Relaxed surfaces of LaAs2Li3 (P63mc)

Miller indices refer to the conventional cell with roughly a = 4.4 Å, c = 14.8 Å. A slab's termination, or an adsorbate's site, needn't be the most stable one. Unless it was free, the lattice is the bulk crystal's, which may come from another functional.

A (0001) slab (4 As, 2 La and 6 Li atoms), relaxed in r2SCAN with the first 5 atoms held:
12
Lattice="4.3847 0 0 -2.1924 3.7973 0 0 0 28.9168" pbc="T T F"
As 0 0 12.455
Li 2.192 1.266 12.844
Li 0 2.532 13.689
Li 0 0 15.228
As 0 2.532 16.189
Li 0 0 7.916
As 2.192 1.266 8.767
La 0 2.532 10.313
La 2.192 1.266 17.716
As 0 0 19.951
Li 0 2.532 20.026
Li 2.192 1.266 21.028

A (10-10) slab (12 As, 6 La and 18 Li atoms), relaxed in r2SCAN:
36
Lattice="4.3847 0 0 0 14.8151 0 0 0 29.5634" pbc="T T F"
Li 0 2.544 7.983
As 2.192 2.084 9.23
Li 2.192 4.779 9.343
As 0 5.807 10.308
Li 0 3.352 10.44
La 0 0.157 10.528
La 2.192 7.293 11.604
Li 2.192 10.813 11.613
As 2.192 13.31 11.625
Li 2.192 2.625 11.751
As 0 9.481 12.755
Li 0 12.277 12.835
Li 0 4.831 12.879
As 0 2.051 12.972
Li 2.192 9.779 14.034
As 2.192 5.775 14.114
La 2.192 14.789 14.215
Li 2.192 3.289 14.318
Li 0 10.696 15.245
La 0 7.382 15.348
As 0 13.182 15.449
Li 0 2.372 15.53
As 2.192 9.459 16.591
Li 2.192 4.87 16.728
Li 2.192 12.238 16.684
As 2.192 2.073 16.809
Li 0 10.032 17.812
As 0 5.903 17.938
Li 0 3.405 17.95
La 0 14.7 17.959
La 2.192 7.565 19.035
Li 2.192 10.76 19.123
As 2.192 13.215 19.256
Li 0 12.186 20.22
As 0 9.492 20.334
Li 2.192 9.952 21.58

A (11-20) slab (20 As, 10 La and 30 Li atoms), relaxed in r2SCAN with the first 12 atoms held:
60
Lattice="7.5946 0 0 0 14.8151 0 0 0 24.4094" pbc="T T F"
La 2.532 0 12.205
As 0 2.093 12.205
Li 5.063 2.482 12.205
Li 2.532 3.327 12.205
Li 0 4.865 12.205
As 2.532 5.827 12.205
La 5.063 7.408 12.205
As 0 9.5 12.205
Li 2.532 9.889 12.205
Li 5.063 10.734 12.205
Li 0 12.273 12.205
As 5.063 13.234 12.205
Li 6.322 0.519 6.71
Li 1.273 7.927 6.71
As 0.267 2.114 7.816
Li 2.604 3.501 7.8
As 2.536 6.021 7.753
As 7.328 9.521 7.816
Li 4.991 10.908 7.8
As 5.058 13.429 7.753
Li 0.266 4.794 7.976
Li 7.329 12.201 7.976
La 2.549 0.134 8.072
La 5.045 7.542 8.072
Li 5.958 3.294 9.268
Li 1.636 10.701 9.268
La 6.368 0.11 10.036
As 3.739 2.091 10.016
Li 3.715 4.932 10.021
As 6.307 5.766 9.963
La 1.227 7.518 10.036
As 3.856 9.499 10.016
Li 3.88 12.34 10.021
As 1.287 13.173 9.963
Li 1.18 2.648 10.059
Li 6.414 10.055 10.059
La 6.368 0.11 14.373
As 3.739 2.091 14.394
Li 1.18 2.648 14.35
Li 3.715 4.932 14.389
As 6.307 5.766 14.446
La 1.227 7.518 14.373
As 3.856 9.499 14.394
Li 6.414 10.055 14.35
Li 3.88 12.34 14.389
As 1.287 13.173 14.446
Li 5.958 3.294 15.142
Li 1.636 10.701 15.142
La 2.549 0.134 16.338
La 5.045 7.542 16.338
Li 0.266 4.794 16.434
Li 7.329 12.201 16.434
As 0.267 2.114 16.593
Li 2.604 3.501 16.61
As 7.328 9.521 16.593
Li 4.991 10.908 16.61
As 2.536 6.021 16.657
As 5.058 13.429 16.657
Li 6.322 0.519 17.699
Li 1.273 7.927 17.699

A (21-30) slab (32 As, 16 La and 48 Li atoms), relaxed in r2SCAN with the first 36 atoms held:
96
Lattice="11.6009 0 0 0 14.8151 0 0 0 28.0787" pbc="T T F"
Li 0 2.482 12.126
La 0 7.408 12.126
Li 0 10.734 12.126
As 0 13.234 12.126
As 2.486 2.093 12.604
Li 2.486 4.865 12.604
As 2.486 9.5 12.604
Li 2.486 12.273 12.604
La 4.972 0 13.083
Li 4.972 3.327 13.083
As 4.972 5.827 13.083
Li 4.972 9.889 13.083
Li 7.458 2.482 13.561
La 7.458 7.408 13.561
Li 7.458 10.734 13.561
As 7.458 13.234 13.561
As 9.944 2.093 14.039
Li 9.944 4.865 14.039
As 9.944 9.5 14.039
Li 9.944 12.273 14.039
La 0.829 0 14.518
Li 0.829 3.327 14.518
As 0.829 5.827 14.518
Li 0.829 9.889 14.518
Li 3.315 2.482 14.996
La 3.315 7.408 14.996
Li 3.315 10.734 14.996
As 3.315 13.234 14.996
As 5.8 2.093 15.475
Li 5.8 4.865 15.475
As 5.8 9.5 15.475
Li 5.8 12.273 15.475
La 8.286 0 15.953
Li 8.286 3.327 15.953
As 8.286 5.827 15.953
Li 8.286 9.889 15.953
Li 1.061 2.532 7.833
Li 9.645 0.445 8.401
As 3.44 2.067 8.457
Li 3.459 4.843 8.474
Li 5.803 3.458 8.803
As 5.789 5.92 8.84
Li 0.594 7.956 8.896
La 5.71 0.081 8.996
Li 8.185 10.857 9.233
As 8.249 13.38 9.2
La 8.145 7.473 9.477
As 10.966 2.111 9.693
As 10.44 9.463 9.757
Li 10.495 12.114 9.913
Li 10.955 4.752 9.964
As 1.616 5.916 10.042
Li 1.745 3.395 10.2
La 1.718 0.181 10.323
As 4.119 13.25 10.685
Li 4.182 2.594 10.755
Li 8.855 3.277 10.842
La 4.149 7.365 10.754
Li 4.097 10.779 10.764
As 6.587 2.033 11.147
As 6.546 9.492 11.138
Li 6.569 4.883 11.177
Li 6.637 12.306 11.155
As 9.098 5.741 11.612
La 9.116 0.057 11.668
Li 9.033 9.884 11.696
Li 10.855 2.476 16.383
La 10.772 7.465 16.411
As 10.789 13.149 16.467
As 1.741 2.084 16.941
Li 1.649 4.899 16.924
As 1.699 9.441 16.932
Li 1.717 12.291 16.902
Li 11.032 10.684 17.236
Li 4.189 3.371 17.315
Li 4.104 10.002 17.324
La 4.137 14.773 17.324
As 4.168 5.843 17.394
La 6.569 7.588 17.756
Li 6.542 10.803 17.878
As 6.671 13.323 18.037
Li 8.932 12.16 18.115
Li 9.392 4.706 18.166
As 9.448 2.056 18.322
As 8.922 9.519 18.385
La 0.141 0.066 18.602
Li 0.101 3.449 18.846
As 0.037 5.972 18.879
La 2.577 7.488 19.083
Li 7.692 0.549 19.183
As 2.497 13.327 19.239
Li 2.483 10.865 19.276
As 4.847 9.474 19.622
Li 4.828 12.25 19.605
Li 10.242 7.852 19.678
Li 7.226 9.939 20.246
